Relaxed crystal structures

ScVO4 (P2), no spin, relaxed in r2SCAN:
{"group": "P2", "cell": {"a": 4.703, "b": 11.046, "c": 9.879, "beta": 93.47}, "sites": [["Sc", "1a", 0, 0.085, 0], ["V", "1a", 0, 0.5922, 0], ["V", "1b", 0, 0.0936, 0.5], ["V", "1b", 0, 0.5958, 0.5], ["V", "2e", 0.0254, 0.4106, 0.2376], ["V", "2e", -0.0211, 0.9025, 0.2505], ["Sc", "1c", 0.5, 0.3212, 0], ["Sc", "1c", 0.5, 0.8717, 0], ["V", "1d", 0.5, 0.3493, 0.5], ["Sc", "1d", 0.5, 0.8528, 0.5], ["Sc", "2e", 0.5049, 0.1363, 0.255], ["Sc", "2e", 0.4908, 0.651, 0.2481], ["O", "2e", 0.1965, 0.0496, 0.3533], ["O", "2e", 0.171, 0.5517, 0.3475], ["O", "2e", 0.2672, 0.0274, 0.8557], ["O", "2e", 0.2103, 0.5479, 0.8512], ["O", "2e", 0.2292, 0.445, 0.1045], ["O", "2e", 0.1984, 0.9378, 0.1148], ["O", "2e", 0.2713, 0.4391, 0.5808], ["O", "2e", 0.2302, 0.9506, 0.603], ["O", "2e", 0.2813, 0.1975, 0.0937], ["O", "2e", 0.2483, 0.6874, 0.0709], ["O", "2e", 0.2579, 0.1932, 0.5669], ["O", "2e", 0.2617, 0.6861, 0.571], ["O", "2e", 0.2631, 0.32, 0.3419], ["O", "2e", 0.2367, 0.8046, 0.3283], ["O", "2e", 0.2268, 0.3089, 0.8173], ["O", "2e", 0.2692, 0.7991, 0.8205]]}
